Relaxed structures: I-42d AgAlTe2(101) on Pm-3m CsHgF3(100)

2 cells of AgAlTe2(101) on 4 of CsHgF3(100), with [010] along [011]; the film is strained by +2.0% and −4.9% in the plane and +1.1% along its normal. The learned potential PET-MAD placed the film on the substrate, for up to three pairs of terminations. DFT then relaxed up to 6 Å on each side of the interface, with the rest of the substrate held and the rest of the film rigid, and the same atoms of each slab alone.

The interface (16 Ag, 16 Al, 20 Cs, 60 F, 20 Hg and 32 Te atoms), relaxed in r2SCAN+rVV10:
164
Lattice="4.5725 4.5725 0 -9.145 9.145 0 0 0 57.6" pbc="T T F"
F 2.279 2.288 6.898
F -2.294 6.86 6.898
F 2.279 6.86 6.898
F -2.294 11.433 6.898
Cs -0.005 4.571 7.109
Cs 4.567 4.571 7.109
Cs -4.578 9.143 7.109
Cs -0.005 9.143 7.109
Hg -2.289 2.289 9.141
Hg 2.284 2.289 9.141
Hg -6.861 6.862 9.141
Hg -2.289 6.862 9.141
F -0.003 2.275 9.192
F -2.294 4.574 9.193
F 2.279 4.574 9.193
F -4.575 6.847 9.192
F -0.003 6.847 9.192
F -6.866 9.146 9.193
F -2.294 9.146 9.193
F -4.575 11.42 9.192
F 2.284 2.283 11.432
F -2.288 6.856 11.432
F 2.284 6.856 11.432
F -2.288 11.428 11.432
Cs -0.004 4.569 11.482
Cs 4.569 4.569 11.482
Cs -4.576 9.142 11.482
Cs -0.004 9.142 11.482
Hg -2.286 2.286 13.719
F 0 2.286 13.719
Hg 2.286 2.286 13.719
F -2.286 4.572 13.719
F 2.286 4.572 13.719
Hg -6.859 6.859 13.719
F -4.572 6.859 13.719
Hg -2.286 6.859 13.719
F 0 6.859 13.719
F -6.859 9.145 13.719
F -2.286 9.145 13.719
F -4.572 11.431 13.719
Cs 0 0 16.006
F -2.286 2.286 16.006
F 2.286 2.286 16.006
Cs -4.572 4.573 16.006
Cs 0 4.572 16.006
F -6.859 6.859 16.006
F -2.286 6.859 16.006
Cs -4.572 9.145 16.006
Hg -2.286 2.286 18.292
F 0 2.286 18.292
Hg 2.286 2.286 18.292
F -2.286 4.572 18.292
F 2.286 4.572 18.292
Hg -6.859 6.859 18.292
F -4.572 6.859 18.292
Hg -2.286 6.859 18.292
F 0 6.859 18.292
F -6.859 9.145 18.292
F -2.286 9.145 18.292
F -4.572 11.431 18.292
Cs 0 0 20.578
F -2.286 2.286 20.578
F 2.286 2.286 20.578
Cs -4.572 4.573 20.578
Cs 0 4.572 20.578
F -6.859 6.859 20.578
F -2.286 6.859 20.578
Cs -4.572 9.145 20.578
Hg -2.286 2.286 22.864
F 0 2.286 22.864
Hg 2.286 2.286 22.864
F -2.286 4.572 22.864
F 2.286 4.572 22.864
Hg -6.859 6.859 22.864
F -4.572 6.859 22.864
Hg -2.286 6.859 22.864
F 0 6.859 22.864
F -6.859 9.145 22.864
F -2.286 9.145 22.864
F -4.572 11.431 22.864
Cs -4.585 13.634 24.868
Cs 0.081 4.74 24.956
Cs -4.664 9.123 25.03
F -2.133 6.785 25.084
Cs 0.019 9.05 25.098
F 2.111 2.489 25.161
F -2.549 11.491 25.181
F -2.078 2.089 25.405
F -4.701 6.848 26.732
F -2.12 4.652 26.811
F -2.336 8.863 26.873
F -4.837 11.446 26.943
F 0.555 1.012 27.305
Hg -2.524 11.116 27.343
Hg -1.237 2.575 27.393
Hg -2.652 6.723 27.53
Hg 2.303 2.551 27.64
F 1.024 6.46 28.102
F -5.977 9.561 28.741
F -3.761 4.281 29.113
Te 0.434 3.69 29.22
Al 0.563 7.265 29.525
Te -5.912 6.278 29.669
Al -6.559 8.743 30.093
Te -1.956 6.777 30.201
Te -4.573 13.338 30.238
Al -0.184 1.991 31.166
Al -2.579 9.156 31.229
Te 1.892 6.98 31.757
Te -5.008 9.397 32.084
Ag -2.743 5.103 32.428
Ag -5.254 12.135 32.574
Te 1.181 2.828 33.259
Te -0.953 9.604 33.267
Ag 1.081 5.52 33.994
Ag -5.793 7.635 34.086
Te -1.547 5.828 34.845
Te -3.833 12.686 34.845
Al 0.55 1.496 35.422
Al -1.736 8.355 35.422
Te 2.643 6.401 36.135
Te -4.215 8.688 36.135
Al -2.251 4.303 36.856
Al -4.537 11.161 36.856
Te 2.081 2.187 37.438
Te -0.206 9.045 37.438
Ag 1.867 4.822 38.267
Ag -4.992 7.108 38.267
Te -0.815 4.885 38.968
Te -3.102 11.744 38.968
Ag -0.905 7.567 39.669
Ag -7.764 9.853 39.669
Te 3.325 5.528 40.511
Te -3.534 7.814 40.511
Al -1.436 3.483 41.088
Al -3.723 10.342 41.088
Te 0.657 8.388 41.8
Te -6.202 10.674 41.8
Al 2.622 4.003 42.522
Al -4.237 6.289 42.522
Te 0.094 4.173 43.104
Te -2.192 11.032 43.104
Ag -0.12 6.809 43.933
Ag -6.979 9.095 43.933
Te 4.056 4.586 44.634
Te -2.802 6.872 44.634
Ag -0.606 2.695 45.335
Ag -2.892 9.554 45.335
Te 1.329 7.53 46.197
Te -5.53 9.816 46.197
Al -3.467 5.484 46.743
Al -5.754 12.343 46.743
Te 0.907 3.598 47.489
Te -1.379 10.457 47.489
Al 0.641 6.085 48.295
Al -6.218 8.371 48.295
Te -1.957 6.453 48.653
Te -4.243 13.312 48.653
Ag -0.686 2.153 49.191
Ag -2.972 9.012 49.191
Ag -2.601 4.205 49.854
Ag -4.888 11.064 49.854
Te 1.624 6.317 50.669
Te -5.235 8.603 50.669

The strained slab of I-42d AgAlTe2(101) alone (16 Ag, 16 Al and 32 Te atoms), relaxed in r2SCAN+rVV10:
64
Lattice="4.5725 4.5725 0 -9.145 9.145 0 0 0 34.56" pbc="T T F"
Te 0.74 3.686 6.565
Te -1.546 10.544 6.566
Te -2.243 6.562 7.542
Te -4.529 13.421 7.542
Al 0.187 5.821 7.794
Al -6.672 8.105 7.796
Al -0.117 2.142 8.451
Al -2.403 8.999 8.452
Te 1.921 7.127 9.144
Te -4.937 9.413 9.144
Ag -2.989 5.259 9.878
Ag -5.274 12.118 9.877
Te 1.194 2.845 10.626
Te -1.093 9.705 10.627
Ag 1.085 5.553 11.28
Ag -5.774 7.84 11.28
Te -1.55 5.826 12.172
Te -3.837 12.685 12.172
Al 0.547 1.495 12.749
Al -1.74 8.353 12.749
Te 2.64 6.399 13.461
Te -4.219 8.686 13.461
Al -2.254 4.301 14.182
Al -4.54 11.16 14.182
Te 2.077 2.185 14.764
Te -0.209 9.043 14.764
Ag 1.863 4.82 15.594
Ag -4.996 7.106 15.594
Te -0.819 4.884 16.294
Te -3.106 11.742 16.294
Ag -0.909 7.565 16.995
Ag -7.768 9.851 16.995
Te 3.321 5.526 17.837
Te -3.537 7.813 17.837
Al -1.44 3.481 18.415
Al -3.727 10.34 18.415
Te 0.653 8.386 19.127
Te -6.206 10.673 19.127
Al 2.618 4.001 19.848
Al -4.241 6.288 19.848
Te 0.09 4.171 20.43
Te -2.196 11.03 20.43
Ag -0.124 6.807 21.259
Ag -6.982 9.093 21.259
Te 4.053 4.584 21.96
Te -2.806 6.87 21.96
Ag -0.61 2.693 22.661
Ag -2.896 9.552 22.661
Te 1.325 7.528 23.523
Te -5.534 9.814 23.523
Al -3.471 5.482 24.069
Al -5.757 12.341 24.069
Te 0.903 3.596 24.815
Te -1.383 10.455 24.815
Al 0.637 6.083 25.621
Al -6.222 8.369 25.621
Te -1.961 6.452 25.979
Te -4.247 13.31 25.979
Ag -0.69 2.151 26.517
Ag -2.976 9.01 26.517
Ag -2.605 4.203 27.18
Ag -4.891 11.062 27.18
Te 1.62 6.315 27.995
Te -5.239 8.601 27.995

The interface (16 Ag, 16 Al, 20 Cs, 60 F, 20 Hg and 32 Te atoms), relaxed in r2SCAN+rVV10:
164
Lattice="4.5725 4.5725 0 -9.145 9.145 0 0 0 57.6" pbc="T T F"
F 2.279 2.288 7.1
F -2.294 6.86 7.1
F 2.279 6.86 7.1
F -2.294 11.433 7.1
Cs -0.005 4.571 7.311
Cs 4.567 4.571 7.311
Cs -4.578 9.143 7.311
Cs -0.005 9.143 7.311
Hg -2.289 2.289 9.343
Hg 2.284 2.289 9.343
Hg -6.861 6.862 9.343
Hg -2.289 6.862 9.343
F -0.003 2.275 9.394
F -2.294 4.574 9.395
F 2.279 4.574 9.395
F -4.575 6.847 9.394
F -0.003 6.847 9.394
F -6.866 9.146 9.395
F -2.294 9.146 9.395
F -4.575 11.42 9.394
F 2.284 2.283 11.634
F -2.288 6.856 11.634
F 2.284 6.856 11.634
F -2.288 11.428 11.634
Cs -0.004 4.569 11.684
Cs 4.569 4.569 11.684
Cs -4.576 9.142 11.684
Cs -0.004 9.142 11.684
Hg -2.286 2.286 13.921
F 0 2.286 13.921
Hg 2.286 2.286 13.921
F -2.286 4.572 13.921
F 2.286 4.572 13.921
Hg -6.859 6.859 13.921
F -4.572 6.859 13.921
Hg -2.286 6.859 13.921
F 0 6.859 13.921
F -6.859 9.145 13.921
F -2.286 9.145 13.921
F -4.572 11.431 13.921
Cs 0 0 16.207
F -2.286 2.286 16.207
F 2.286 2.286 16.207
Cs -4.572 4.573 16.207
Cs 0 4.572 16.207
F -6.859 6.859 16.207
F -2.286 6.859 16.207
Cs -4.572 9.145 16.207
Hg -2.286 2.286 18.494
F 0 2.286 18.494
Hg 2.286 2.286 18.494
F -2.286 4.572 18.494
F 2.286 4.572 18.494
Hg -6.859 6.859 18.494
F -4.572 6.859 18.494
Hg -2.286 6.859 18.494
F 0 6.859 18.494
F -6.859 9.145 18.494
F -2.286 9.145 18.494
F -4.572 11.431 18.494
Cs 0 0 20.78
F -2.286 2.286 20.78
F 2.286 2.286 20.78
Cs -4.572 4.573 20.78
Cs 0 4.572 20.78
F -6.859 6.859 20.78
F -2.286 6.859 20.78
Cs -4.572 9.145 20.78
Hg -2.286 2.286 23.066
F 0 2.286 23.066
Hg 2.286 2.286 23.066
F -2.286 4.572 23.066
F 2.286 4.572 23.066
Hg -6.859 6.859 23.066
F -4.572 6.859 23.066
Hg -2.286 6.859 23.066
F 0 6.859 23.066
F -6.859 9.145 23.066
F -2.286 9.145 23.066
F -4.572 11.431 23.066
Cs -4.577 13.69 25.143
Cs -4.491 4.504 25.218
Cs -4.67 9.185 25.169
Cs 0.014 4.58 25.318
F -6.872 7.197 25.293
F -2.315 6.734 25.372
F -6.607 11.487 25.353
F 2.168 6.856 25.462
F -2.34 9.335 26.698
F 0.28 2.061 26.983
Hg -2.224 11.354 27.552
Hg -2.239 2.371 27.683
F -1.731 4.884 27.685
F -4.638 6.055 27.666
Hg -2.413 7.011 27.685
F -4.617 11.89 27.702
Hg 2.287 2.36 27.758
F -0.001 7.208 27.759
F -6.827 8.984 27.751
F 1.643 4.566 27.89
Ag -8.819 9.286 28.929
Ag -0.082 5.329 29.346
Te -3.87 8.697 29.278
Ag -1.179 9.186 29.34
Te -0.8 2.342 29.899
Ag -3.372 11.219 30.275
Te -6.1 11.81 30.792
Te -3.554 4.874 30.908
Al 2.782 5.199 31.54
Al -3.934 7.368 31.536
Te 0.246 5.523 32.063
Te -6.443 7.802 32.2
Al 0.035 8.012 32.848
Al -6.868 10.297 32.849
Te -0.226 1.326 33.542
Te -2.482 8.229 33.513
Ag -0.522 4.003 34.308
Ag -2.809 10.861 34.308
Te -3.205 4.066 35.009
Te -5.491 10.925 35.009
Ag 3.564 4.461 35.71
Ag -3.294 6.747 35.71
Te 0.936 4.709 36.552
Te -5.923 6.995 36.552
Al 0.747 7.236 37.129
Al -6.112 9.523 37.129
Te 0.554 0.71 37.841
Te -1.733 7.569 37.841
Al 0.232 3.184 38.563
Al -2.054 10.043 38.563
Te -2.296 3.354 39.145
Te -4.582 10.213 39.145
Ag -2.509 5.989 39.974
Ag -4.795 12.848 39.974
Te 1.667 3.767 40.675
Te -5.192 6.053 40.675
Ag 1.577 6.448 41.376
Ag -5.281 8.734 41.376
Te -1.051 6.696 42.218
Te -7.91 8.982 42.218
Al 1.046 2.364 42.795
Al -1.24 9.223 42.795
Te -1.433 2.697 43.507
Te -3.72 9.556 43.507
Al -1.755 5.171 44.229
Al -4.041 12.029 44.229
Te 2.577 3.054 44.81
Te -4.282 5.341 44.81
Ag 2.31 5.694 45.679
Ag -4.549 7.98 45.679
Te -0.397 5.807 46.349
Te -7.256 8.093 46.349
Ag -0.284 8.486 47.11
Ag -7.143 10.773 47.11
Te -0.703 1.959 47.825
Te -2.989 8.818 47.825
Al -1.101 4.493 48.519
Al -3.387 11.352 48.519
Al 2.573 4.791 49.18
Al -4.286 7.077 49.18
Te -3.536 4.651 49.437
Te -5.823 11.51 49.437
Te 0.439 5.334 50.414
Te -6.42 7.62 50.414

The strained slab of I-42d AgAlTe2(101) alone (16 Ag, 16 Al and 32 Te atoms), relaxed in r2SCAN+rVV10:
64
Lattice="4.5725 4.5725 0 -9.145 9.145 0 0 0 34.56" pbc="T T F"
Te -1.442 1.646 6.561
Te -3.727 8.505 6.563
Ag 1.014 1.999 7.387
Ag -1.272 8.857 7.386
Ag -1.041 3.914 8.028
Ag -3.327 10.773 8.029
Te -3.596 4.929 8.585
Te -5.882 11.788 8.585
Al 2.893 5.242 8.939
Al -3.966 7.528 8.939
Te 0.402 5.506 9.735
Te -6.457 7.792 9.735
Al -0.005 7.988 10.485
Al -6.864 10.274 10.485
Te -0.243 1.355 11.042
Te -2.529 8.214 11.042
Ag -0.493 4 11.893
Ag -2.779 10.859 11.893
Te -3.175 4.064 12.593
Te -5.462 10.923 12.593
Ag 3.594 4.459 13.295
Ag -3.265 6.745 13.295
Te 0.965 4.707 14.137
Te -5.894 6.993 14.137
Al 0.776 7.234 14.714
Al -6.083 9.521 14.714
Te 0.583 0.708 15.426
Te -1.703 7.567 15.426
Al 0.262 3.182 16.147
Al -2.025 10.04 16.147
Te -2.266 3.352 16.729
Te -4.552 10.211 16.729
Ag -2.48 5.987 17.559
Ag -4.766 12.846 17.559
Te 1.697 3.764 18.259
Te -5.162 6.051 18.259
Ag 1.607 6.446 18.96
Ag -5.252 8.732 18.96
Te -1.022 6.694 19.803
Te -7.88 8.98 19.803
Al 1.076 2.362 20.38
Al -1.211 9.221 20.38
Te -1.404 2.695 21.092
Te -3.69 9.553 21.092
Al -1.725 5.168 21.813
Al -4.011 12.027 21.813
Te 2.606 3.052 22.395
Te -4.253 5.339 22.395
Ag 2.339 5.692 23.263
Ag -4.52 7.978 23.263
Te -0.368 5.805 23.933
Te -7.227 8.091 23.933
Ag -0.255 8.484 24.694
Ag -7.114 10.77 24.694
Te -0.674 1.957 25.409
Te -2.96 8.816 25.409
Al -1.071 4.491 26.103
Al -3.358 11.35 26.103
Al 2.602 4.789 26.764
Al -4.256 7.075 26.764
Te -3.507 4.649 27.022
Te -5.793 11.508 27.022
Te 0.468 5.332 27.999
Te -6.391 7.618 27.999

The interface (16 Ag, 16 Al, 20 Cs, 60 F, 20 Hg and 32 Te atoms), relaxed in r2SCAN+rVV10:
164
Lattice="4.5725 4.5725 0 -9.145 9.145 0 0 0 60.48" pbc="T T F"
F -0.002 2.28 7.832
Hg 2.282 2.286 7.814
F -2.292 4.573 7.826
F 2.281 4.573 7.826
F -4.574 6.853 7.832
Hg -2.29 6.859 7.814
F -0.002 6.853 7.832
Hg 2.282 6.859 7.814
F -6.864 9.145 7.826
F -2.292 9.145 7.826
F -4.574 11.425 7.832
Hg -2.29 11.431 7.814
Cs -0.004 4.569 10.069
Cs 4.569 4.569 10.069
F -2.288 6.853 10.134
F 2.284 6.853 10.134
Cs -4.576 9.142 10.069
Cs -0.004 9.142 10.069
F -6.861 11.426 10.134
F -2.288 11.426 10.134
Hg -2.286 2.286 12.407
F 0 2.286 12.407
Hg 2.286 2.286 12.407
F -2.286 4.572 12.407
F 2.286 4.572 12.407
Hg -6.859 6.859 12.407
F -4.572 6.859 12.407
Hg -2.286 6.859 12.407
F 0 6.859 12.407
F -6.859 9.145 12.407
F -2.286 9.145 12.407
F -4.572 11.431 12.407
Cs 0 0 14.693
F -2.286 2.286 14.693
F 2.286 2.286 14.693
Cs -4.572 4.573 14.693
Cs 0 4.572 14.693
F -6.859 6.859 14.693
F -2.286 6.859 14.693
Cs -4.572 9.145 14.693
Hg -2.286 2.286 16.979
F 0 2.286 16.979
Hg 2.286 2.286 16.979
F -2.286 4.572 16.979
F 2.286 4.572 16.979
Hg -6.859 6.859 16.979
F -4.572 6.859 16.979
Hg -2.286 6.859 16.979
F 0 6.859 16.979
F -6.859 9.145 16.979
F -2.286 9.145 16.979
F -4.572 11.431 16.979
Cs 0 0 19.265
F -2.286 2.286 19.265
F 2.286 2.286 19.265
Cs -4.572 4.573 19.265
Cs 0 4.572 19.265
F -6.859 6.859 19.265
F -2.286 6.859 19.265
Cs -4.572 9.145 19.265
Hg -2.286 2.286 21.552
F 0 2.286 21.552
Hg 2.286 2.286 21.552
F -2.286 4.572 21.552
F 2.286 4.572 21.552
Hg -6.859 6.859 21.552
F -4.572 6.859 21.552
Hg -2.286 6.859 21.552
F 0 6.859 21.552
F -6.859 9.145 21.552
F -2.286 9.145 21.552
F -4.572 11.431 21.552
Cs -0.003 0.004 23.804
F -2.272 2.282 23.796
Cs -4.554 4.564 23.793
Cs 0.006 4.571 23.787
Cs -4.578 9.143 23.79
F -2.275 11.401 23.811
F -2.399 6.98 23.9
F -6.759 11.322 23.886
F -2.274 4.571 25.924
F 2.311 4.557 25.936
F 0.002 6.899 25.925
F 0.012 2.265 25.974
Hg 2.296 6.847 26.06
Hg -2.301 6.885 26.123
Hg -6.832 11.404 26.111
Hg -2.281 11.414 26.104
F -6.896 9.044 26.245
F -4.657 6.88 26.319
F -4.479 11.401 26.282
F -2.276 9.23 26.367
Cs 0.008 4.586 28.076
F 2.289 2.329 28.266
Cs -4.313 4.391 28.274
Cs 4.433 4.706 28.345
F -2.212 6.718 28.269
F 2.251 6.774 28.266
Cs -4.68 9.171 28.39
F -6.707 8.243 30.328
Te -2.083 9.512 31.212
Te 0.296 2.656 31.377
Al -7.04 7.436 31.79
Te -2.701 5.571 32.202
Te -5.019 12.355 32.228
Al -0.312 4.769 32.623
Al -2.981 8.03 33.117
Al -0.618 1.026 33.175
Te -5.51 8.278 33.75
Te 1.444 6.159 33.832
Ag -3.516 4.312 34.519
Ag -5.701 10.956 34.5
Te 0.738 1.781 35.3
Te -1.61 8.645 35.275
Ag 0.59 4.51 35.883
Ag -6.263 6.777 35.942
Te -2.049 4.754 36.825
Te -4.336 11.612 36.825
Al 0.048 0.422 37.402
Al -2.238 7.281 37.402
Te 2.141 5.327 38.114
Te -4.718 7.614 38.114
Al -2.753 3.228 38.836
Al -5.039 10.087 38.836
Te -0.708 7.971 39.417
Te -7.567 10.258 39.417
Ag 1.364 3.748 40.247
Ag -5.494 6.034 40.247
Te -1.318 3.811 40.948
Te -3.604 10.67 40.948
Ag -1.408 6.493 41.649
Ag -8.267 8.779 41.649
Te 2.823 4.454 42.491
Te -4.036 6.74 42.491
Al -1.939 2.409 43.068
Al -4.225 9.268 43.068
Te 0.154 7.314 43.78
Te -6.705 9.6 43.78
Al 2.119 2.929 44.502
Al -4.74 5.215 44.502
Te -0.409 3.099 45.083
Te -2.695 9.958 45.083
Ag -0.622 5.735 45.913
Ag -7.481 8.021 45.913
Te -3.305 5.798 46.614
Te -5.591 12.657 46.614
Ag -1.108 1.621 47.315
Ag -3.395 8.48 47.315
Te 0.826 6.455 48.176
Te -6.033 8.742 48.176
Al -3.97 4.41 48.723
Al -6.256 11.269 48.723
Te 0.404 2.524 49.468
Te -1.882 9.383 49.468
Al 0.138 5.011 50.274
Al -6.721 7.297 50.274
Te -2.46 5.379 50.633
Te -4.746 12.238 50.633
Ag 3.384 5.652 51.17
Ag -3.475 7.938 51.17
Ag -3.104 3.131 51.833
Ag -5.39 9.99 51.833
Te 1.121 5.243 52.648
Te -5.738 7.529 52.648
